Relaxed structures from a DFT study of the Si vacancy at the 30° Shockley partial in Si (Fd-3m)

They can include metastable forms and reference structures, such as a clean host or a free molecule. Learned potentials proposed many of the starting structures, and made any amorphous part.

The defect in the dipole's cell (Si575, charge -2, net moment 1.2 μB), relaxed in r2SCAN:
575
Lattice="20.5541 -18.8822 0.9265 19.5229 18.8822 -0.7957 0 0 15.3992" pbc="T T T"
Si 11.99 9.034 -0.332
Si 27.572 9.821 -0.252
Si 16.498 5.891 -0.161
Si 25.391 6.666 -0.164
Si 25.366 9.016 -0.179
Si 14.226 9.826 -0.217
Si 14.243 12.198 -0.205
Si 16.554 3.534 -0.089
Si 23.24 3.526 -0.064
Si 23.179 5.879 -0.123
Si 18.725 6.669 -0.13
Si 18.703 9.026 -0.149
Si 20.928 9.807 -0.139
Si 20.934 12.164 -0.113
Si 23.155 12.948 -0.133
Si 16.488 12.966 -0.133
Si 16.534 15.327 -0.068
Si 23.188 15.305 -0.069
Si 21.03 2.739 -0.046
Si 18.78 16.106 -0.031
Si 12.385 -0.412 0.146
Si 18.932 -0.399 0.084
Si 14.558 0.389 0.072
Si 21.14 0.385 0.067
Si 12.43 -2.779 0.273
Si 25.788 -2.747 0.253
Si 10.292 -6.034 0.444
Si 10.289 -3.725 0.442
Si 30.412 -3.405 0.388
Si 30.335 -5.803 0.473
Si 8.052 -6.728 0.562
Si 32.646 -2.448 0.613
Si 5.873 -2.774 0.673
Si 5.943 -0.393 0.849
Si 3.774 0.406 0.94
Si 39.485 -0.408 1.075
Si 37.273 0.388 1.098
Si 4.058 2.761 1.164
Si 6.329 3.528 1.244
Si 6.378 5.894 1.318
Si 33.142 3.622 1.443
Si 33.145 5.954 1.491
Si 8.628 6.654 1.511
Si 28.714 6.709 1.628
Si 28.696 9.049 1.643
Si 10.876 9.861 1.561
Si 9.186 -0.623 1.722
Si 10.952 2.694 1.676
Si 30.971 2.829 1.726
Si 13.135 5.881 1.67
Si 26.517 5.888 1.748
Si 15.365 6.675 1.747
Si 15.35 9.039 1.718
Si 13.176 3.518 1.757
Si 26.572 3.533 1.805
Si 19.845 5.881 1.804
Si 22.064 6.662 1.8
Si 22.038 9.016 1.783
Si 17.584 9.816 1.77
Si 24.256 9.797 1.753
Si 24.254 12.147 1.774
Si 17.596 12.177 1.792
Si 19.828 12.957 1.818
Si 24.515 0.386 1.945
Si 17.685 2.744 1.858
Si 24.371 2.74 1.859
Si 19.904 3.525 1.866
Si 19.872 15.315 1.886
Si 22.101 16.105 1.878
Si 15.609 -0.401 2.044
Si 22.302 -0.402 1.979
Si 29.115 -0.365 1.992
Si 11.249 0.368 2.042
Si 17.816 0.391 2.005
Si 17.94 -16.129 2.099
Si 20.169 -15.327 2.083
Si 20.195 -3.535 2.116
Si 15.736 -2.755 2.134
Si 22.415 -2.754 2.119
Si 20.234 -12.969 2.157
Si 15.828 -12.154 2.21
Si 22.465 -12.182 2.17
Si 15.831 -9.807 2.238
Si 22.493 -9.82 2.199
Si 18.046 -9.025 2.198
Si 24.727 -9.037 2.242
Si 18.027 -6.673 2.186
Si 24.729 -6.672 2.22
Si 20.245 -5.89 2.173
Si 13.537 -3.553 2.199
Si 26.955 -3.513 2.205
Si 13.579 -5.906 2.251
Si 26.964 -5.88 2.289
Si 9.172 -2.883 2.333
Si 29.201 -2.709 2.267
Si 29.204 -9.844 2.391
Si 11.394 -9.066 2.36
Si 11.382 -6.727 2.38
Si 31.445 -6.633 2.432
Si 6.944 -5.957 2.504
Si 6.962 -3.618 2.548
Si 33.666 -5.802 2.596
Si 33.682 -3.396 2.594
Si 31.229 0.628 2.566
Si 7.25 0.364 2.697
Si 35.954 -2.729 2.769
Si 2.692 -0.408 2.855
Si 35.986 -0.354 2.931
Si 0.495 0.396 2.899
Si 33.732 0.504 3.127
Si 7.477 2.705 3.151
Si 34.152 2.818 3.374
Si 32.037 6.716 3.442
Si 9.75 3.435 3.533
Si 9.754 5.828 3.469
Si 11.99 9.042 3.512
Si 29.818 3.707 3.586
Si 29.8 6.018 3.566
Si 11.989 6.658 3.566
Si 27.587 9.808 3.593
Si 14.219 9.852 3.616
Si 14.224 12.236 3.613
Si 14.321 2.735 3.723
Si 27.683 2.761 3.732
Si 16.494 5.886 3.687
Si 23.189 5.879 3.722
Si 18.721 6.667 3.719
Si 25.401 6.669 3.678
Si 18.703 9.025 3.696
Si 25.373 9.02 3.667
Si 20.929 9.808 3.708
Si 20.94 12.166 3.73
Si 23.164 12.95 3.713
Si 16.474 12.983 3.705
Si 27.804 0.394 3.826
Si 21.038 2.74 3.798
Si 16.547 3.527 3.761
Si 23.248 3.524 3.778
Si 16.513 15.349 3.768
Si 23.209 15.308 3.773
Si 18.758 16.117 3.814
Si 18.972 -0.396 3.92
Si 25.603 -0.396 3.895
Si 21.18 0.387 3.898
Si 21.261 -16.12 3.996
Si 23.507 -15.325 4.021
Si 19.071 -2.75 4.03
Si 14.45 0.386 3.951
Si 16.861 -15.319 4.053
Si 16.908 -12.96 4.12
Si 23.573 -12.966 4.097
Si 19.13 -12.175 4.091
Si 19.15 -9.817 4.12
Si 21.375 -9.034 4.121
Si 21.364 -6.676 4.106
Si 16.913 -5.892 4.112
Si 23.592 -5.896 4.129
Si 16.861 -3.54 4.058
Si 23.553 -3.538 4.061
Si 12.424 -2.775 4.13
Si 25.78 -2.746 4.092
Si 12.235 -0.429 4.051
Si 25.817 -12.189 4.16
Si 25.848 -9.821 4.181
Si 14.721 -9.029 4.174
Si 14.702 -6.68 4.164
Si 28.101 -6.655 4.243
Si 12.515 -9.834 4.258
Si 28.088 -9.036 4.291
Si 10.25 -5.915 4.301
Si 30.338 -5.831 4.336
Si 10.231 -3.553 4.305
Si 30.359 -3.442 4.275
Si 8.05 -6.727 4.412
Si 5.914 -2.795 4.513
Si 32.63 -2.688 4.608
Si 6.121 -0.432 4.634
Si 3.909 0.389 4.737
Si 39.386 -0.391 4.904
Si 37.151 0.409 4.93
Si 30.909 0.66 4.964
Si 4.077 2.752 5
Si 32.955 -0.377 5.149
Si 6.342 3.517 5.076
Si 6.385 5.886 5.158
Si 33.12 3.66 5.321
Si 33.136 5.985 5.366
Si 8.632 6.647 5.356
Si 10.876 9.846 5.416
Si 10.925 2.679 5.541
Si 30.921 2.927 5.474
Si 13.126 5.872 5.52
Si 28.704 6.723 5.525
Si 28.692 9.059 5.517
Si 13.162 3.504 5.61
Si 19.848 5.88 5.648
Si 26.509 5.895 5.603
Si 15.358 6.673 5.59
Si 22.066 6.661 5.644
Si 15.346 9.042 5.552
Si 22.039 9.015 5.629
Si 17.582 9.816 5.611
Si 24.256 9.795 5.601
Si 24.251 12.144 5.626
Si 17.595 12.179 5.625
Si 17.69 2.744 5.702
Si 24.359 2.742 5.713
Si 19.908 3.525 5.71
Si 26.557 3.541 5.651
Si 19.829 12.958 5.657
Si 19.877 15.318 5.719
Si 22.109 16.107 5.712
Si 15.641 -0.402 5.849
Si 22.283 -0.401 5.847
Si 28.95 -0.355 5.767
Si 17.84 0.392 5.824
Si 24.49 0.388 5.82
Si 20.162 -15.328 5.936
Si 17.926 -16.121 5.961
Si 20.228 -12.968 6.007
Si 22.46 -12.18 6.022
Si 22.489 -9.819 6.05
Si 18.026 -6.67 6.04
Si 20.244 -5.889 6.025
Si 13.543 -3.556 6.048
Si 20.193 -3.534 5.966
Si 15.742 -2.755 5.975
Si 22.412 -2.754 5.967
Si 11.098 0.348 5.992
Si 15.829 -12.147 6.065
Si 15.831 -9.8 6.092
Si 18.047 -9.022 6.052
Si 24.724 -9.037 6.094
Si 24.722 -6.673 6.07
Si 13.584 -5.909 6.094
Si 26.955 -5.881 6.14
Si 26.929 -3.513 6.06
Si 29.162 -2.692 6.13
Si 29.203 -9.852 6.241
Si 11.394 -9.067 6.188
Si 11.385 -6.73 6.182
Si 31.446 -6.653 6.3
Si 9.148 -2.875 6.311
Si 6.939 -5.961 6.358
Si 6.945 -3.623 6.425
Si 33.689 -5.882 6.486
Si 33.722 -3.511 6.552
Si 2.732 -0.402 6.633
Si 7.09 0.39 6.646
Si 35.986 -2.756 6.652
Si 0.523 0.398 6.683
Si 36.153 -0.395 6.921
Si 9.143 -0.62 6.962
Si 7.447 2.721 7.02
Si 33.965 0.426 7.114
Si 34.157 2.79 7.209
Si 9.746 5.829 7.323
Si 32.027 6.736 7.312
Si 9.733 3.441 7.388
Si 29.823 5.938 7.429
Si 11.985 6.649 7.418
Si 11.992 9.028 7.365
Si 27.571 9.824 7.448
Si 29.837 3.588 7.454
Si 16.499 5.891 7.53
Si 25.389 6.668 7.532
Si 18.704 9.026 7.54
Si 25.366 9.018 7.519
Si 14.231 9.813 7.473
Si 14.255 12.18 7.484
Si 14.335 2.735 7.568
Si 27.658 2.772 7.586
Si 16.556 3.533 7.606
Si 23.236 3.527 7.63
Si 23.178 5.88 7.574
Si 18.727 6.668 7.564
Si 20.929 9.807 7.555
Si 20.934 12.165 7.577
Si 23.156 12.948 7.561
Si 16.498 12.953 7.56
Si 16.554 15.312 7.63
Si 23.188 15.305 7.623
Si 27.826 0.424 7.686
Si 21.028 2.739 7.65
Si 18.796 16.105 7.667
Si 21.273 -16.121 7.838
Si 12.386 -0.413 7.847
Si 18.934 -0.397 7.778
Si 25.627 -0.395 7.751
Si 14.561 0.388 7.772
Si 21.144 0.385 7.756
Si 16.857 -15.313 7.915
Si 23.518 -15.331 7.859
Si 23.577 -12.97 7.94
Si 19.132 -12.175 7.944
Si 16.854 -3.536 7.91
Si 23.542 -3.537 7.913
Si 19.064 -2.75 7.881
Si 25.767 -2.747 7.949
Si 16.909 -12.957 7.977
Si 25.822 -12.199 8.004
Si 19.151 -9.818 7.972
Si 25.847 -9.829 8.028
Si 14.714 -9.029 8.029
Si 21.375 -9.034 7.973
Si 14.692 -6.68 8.019
Si 21.363 -6.676 7.956
Si 16.904 -5.89 7.965
Si 23.589 -5.895 7.98
Si 12.431 -2.78 7.973
Si 12.496 -9.805 8.119
Si 28.086 -9.043 8.14
Si 28.091 -6.662 8.094
Si 10.293 -6.036 8.147
Si 10.29 -3.726 8.143
Si 30.33 -3.445 8.133
Si 30.326 -5.837 8.189
Si 8.051 -6.726 8.262
Si 5.874 -2.776 8.367
Si 32.601 -2.713 8.493
Si 5.936 -0.394 8.535
Si 3.765 0.406 8.621
Si 39.549 -0.41 8.758
Si 37.365 0.397 8.802
Si 4.055 2.759 8.86
Si 6.326 3.524 8.941
Si 32.826 -0.383 9.019
Si 6.375 5.889 9.016
Si 33.12 3.606 9.18
Si 33.136 5.945 9.209
Si 8.626 6.644 9.211
Si 28.698 6.732 9.348
Si 10.876 9.838 9.264
Si 9.18 -0.623 9.418
Si 10.951 2.692 9.375
Si 30.911 2.877 9.397
Si 13.136 5.877 9.368
Si 15.369 6.665 9.442
Si 15.357 9.025 9.411
Si 28.689 9.066 9.354
Si 13.177 3.515 9.456
Si 26.548 3.547 9.512
Si 19.845 5.882 9.502
Si 26.505 5.9 9.454
Si 22.064 6.662 9.5
Si 22.037 9.016 9.481
Si 17.59 9.805 9.464
Si 24.255 9.797 9.453
Si 24.252 12.148 9.472
Si 17.608 12.162 9.486
Si 19.836 12.95 9.514
Si 17.686 2.745 9.557
Si 24.352 2.745 9.563
Si 19.906 3.526 9.566
Si 19.888 15.307 9.583
Si 22.112 16.103 9.574
Si 15.614 -0.4 9.744
Si 22.277 -0.402 9.685
Si 28.839 -0.379 9.672
Si 11.245 0.366 9.741
Si 17.823 0.392 9.705
Si 24.478 0.391 9.658
Si 17.961 -16.118 9.806
Si 20.185 -15.323 9.783
Si 20.189 -3.537 9.816
Si 15.739 -2.754 9.834
Si 22.406 -2.755 9.82
Si 20.239 -12.966 9.857
Si 15.824 -12.159 9.921
Si 22.469 -12.183 9.87
Si 15.827 -9.81 9.943
Si 22.49 -9.823 9.9
Si 18.043 -9.028 9.901
Si 24.723 -9.044 9.943
Si 18.024 -6.675 9.887
Si 24.715 -6.681 9.921
Si 20.241 -5.892 9.874
Si 13.538 -3.552 9.9
Si 26.907 -3.529 9.913
Si 13.579 -5.905 9.954
Si 26.945 -5.892 9.994
Si 9.169 -2.883 10.032
Si 29.131 -2.71 9.994
Si 30.901 0.611 9.99
Si 29.201 -9.856 10.093
Si 11.393 -9.063 10.076
Si 11.382 -6.724 10.087
Si 31.45 -6.663 10.145
Si 6.942 -5.958 10.205
Si 6.959 -3.618 10.247
Si 33.701 -5.91 10.328
Si 33.744 -3.548 10.391
Si 7.238 0.362 10.392
Si 36.012 -2.781 10.489
Si 2.717 -0.41 10.551
Si 0.53 0.394 10.602
Si 36.291 -0.427 10.713
Si 7.473 2.702 10.85
Si 34.126 0.359 10.866
Si 34.198 2.74 11.05
Si 9.747 3.429 11.232
Si 9.752 5.821 11.17
Si 32.041 6.694 11.165
Si 11.992 9.026 11.217
Si 29.803 3.707 11.291
Si 29.796 6.017 11.274
Si 11.988 6.646 11.267
Si 14.233 9.805 11.323
Si 27.583 9.812 11.306
Si 14.256 12.168 11.336
Si 14.321 2.735 11.423
Si 27.661 2.766 11.434
Si 16.494 5.886 11.389
Si 23.186 5.881 11.427
Si 18.722 6.666 11.42
Si 25.397 6.672 11.388
Si 18.704 9.024 11.399
Si 25.369 9.023 11.372
Si 20.929 9.806 11.409
Si 20.941 12.164 11.433
Si 16.497 12.943 11.411
Si 23.165 12.949 11.414
Si 21.035 2.741 11.504
Si 16.548 3.527 11.462
Si 23.244 3.526 11.488
Si 16.555 15.299 11.482
Si 23.21 15.307 11.476
Si 18.789 16.101 11.519
Si 18.973 -0.396 11.628
Si 25.541 -0.401 11.624
Si 21.182 0.388 11.615
Si 27.712 0.401 11.569
Si 21.268 -16.121 11.701
Si 23.511 -15.327 11.723
Si 19.07 -2.75 11.733
Si 12.234 -0.428 11.75
Si 14.45 0.386 11.65
Si 16.878 -15.328 11.761
Si 16.916 -12.969 11.825
Si 23.574 -12.968 11.798
Si 19.135 -12.179 11.793
Si 19.149 -9.822 11.822
Si 21.373 -9.038 11.823
Si 21.358 -6.681 11.807
Si 16.912 -5.894 11.814
Si 23.584 -5.901 11.832
Si 16.861 -3.541 11.759
Si 23.535 -3.544 11.765
Si 12.422 -2.774 11.83
Si 25.754 -2.749 11.804
Si 25.817 -12.193 11.86
Si 25.846 -9.826 11.881
Si 14.719 -9.034 11.879
Si 14.701 -6.683 11.867
Si 28.095 -6.666 11.942
Si 12.517 -9.85 11.969
Si 28.085 -9.044 11.991
Si 10.246 -5.91 12.003
Si 30.331 -5.846 12.033
Si 10.228 -3.549 12.006
Si 30.348 -3.461 11.97
Si 8.047 -6.723 12.118
Si 5.915 -2.794 12.215
Si 32.633 -2.749 12.307
Si 6.121 -0.431 12.34
Si 3.909 0.387 12.448
Si 30.973 0.583 12.443
Si 39.488 -0.413 12.64
Si 37.296 0.38 12.698
Si 4.077 2.751 12.704
Si 33.022 -0.443 12.776
Si 6.342 3.515 12.777
Si 6.385 5.884 12.859
Si 33.159 3.541 13.034
Si 30.946 2.835 13.114
Si 33.153 5.897 13.064
Si 8.631 6.644 13.057
Si 10.874 9.84 13.114
Si 10.923 2.679 13.242
Si 13.126 5.87 13.224
Si 28.712 6.706 13.241
Si 28.695 9.048 13.224
Si 13.161 3.502 13.311
Si 26.511 5.891 13.311
Si 15.36 6.666 13.298
Si 22.064 6.663 13.349
Si 15.35 9.031 13.27
Si 22.036 9.016 13.333
Si 17.586 9.809 13.32
Si 24.253 9.796 13.305
Si 24.249 12.145 13.33
Si 17.602 12.169 13.344
Si 29.014 -0.364 13.408
Si 17.689 2.745 13.405
Si 24.365 2.74 13.423
Si 19.906 3.527 13.415
Si 26.564 3.536 13.366
Si 19.846 5.881 13.353
Si 19.834 12.952 13.365
Si 19.885 15.31 13.432
Si 22.113 16.105 13.42
Si 17.837 0.392 13.529
Si 20.167 -15.328 13.642
Si 15.64 -0.401 13.55
Si 22.289 -0.401 13.572
Si 24.498 0.388 13.566
Si 17.94 -16.135 13.672
Si 20.233 -12.971 13.711
Si 22.463 -12.18 13.724
Si 18.023 -6.678 13.741
Si 20.241 -5.893 13.727
Si 13.542 -3.556 13.747
Si 20.191 -3.537 13.67
Si 15.741 -2.755 13.676
Si 22.41 -2.755 13.677
Si 11.096 0.348 13.692
Si 15.826 -12.17 13.767
Si 15.827 -9.818 13.792
Si 22.49 -9.82 13.751
Si 18.042 -9.032 13.753
Si 24.724 -9.038 13.795
Si 24.723 -6.675 13.769
Si 13.582 -5.909 13.794
Si 26.956 -5.882 13.839
Si 26.931 -3.515 13.754
Si 29.164 -2.699 13.824
Si 29.202 -9.856 13.941
Si 11.392 -9.067 13.888
Si 11.383 -6.73 13.881
Si 31.447 -6.662 13.997
Si 9.145 -2.871 14.012
Si 6.936 -5.958 14.062
Si 6.943 -3.621 14.129
Si 33.696 -5.915 14.172
Si 33.728 -3.562 14.247
Si 35.994 -2.787 14.324
Si 2.749 -0.406 14.361
Si 0.546 0.391 14.428
Si 7.089 0.392 14.352
Si 36.119 -0.422 14.578
Si 9.143 -0.618 14.665
Si 7.447 2.722 14.721
Si 33.863 0.12 14.929
Si 34.132 2.581 14.936
Si 9.746 5.831 15.024
Si 32.038 6.714 14.988
Si 9.734 3.443 15.089
Si 29.893 3.502 15.142
Si 29.852 5.875 15.12
Si 11.985 6.654 15.12
Si 14.334 2.736 15.269
Si 27.696 2.747 15.283
Si 27.977 0.408 15.404
Si 21.275 -16.123 15.545
Si 25.726 -0.394 15.467
Si 16.803 -15.372 15.614
Si 23.519 -15.33 15.564
Si 23.579 -12.97 15.642
Si 19.118 -12.194 15.643
Si 16.852 -3.538 15.61
Si 23.556 -3.534 15.615
Si 19.062 -2.752 15.583
Si 16.895 -13.001 15.674
Si 25.822 -12.197 15.705
Si 19.146 -9.831 15.671
Si 25.851 -9.826 15.728
Si 14.713 -9.034 15.724
Si 21.372 -9.039 15.672
Si 14.691 -6.684 15.716
Si 21.366 -6.679 15.656
Si 16.903 -5.893 15.664
Si 23.595 -5.894 15.681
Si 12.499 -9.821 15.805
Si 28.088 -9.035 15.838
Si 28.106 -6.653 15.787
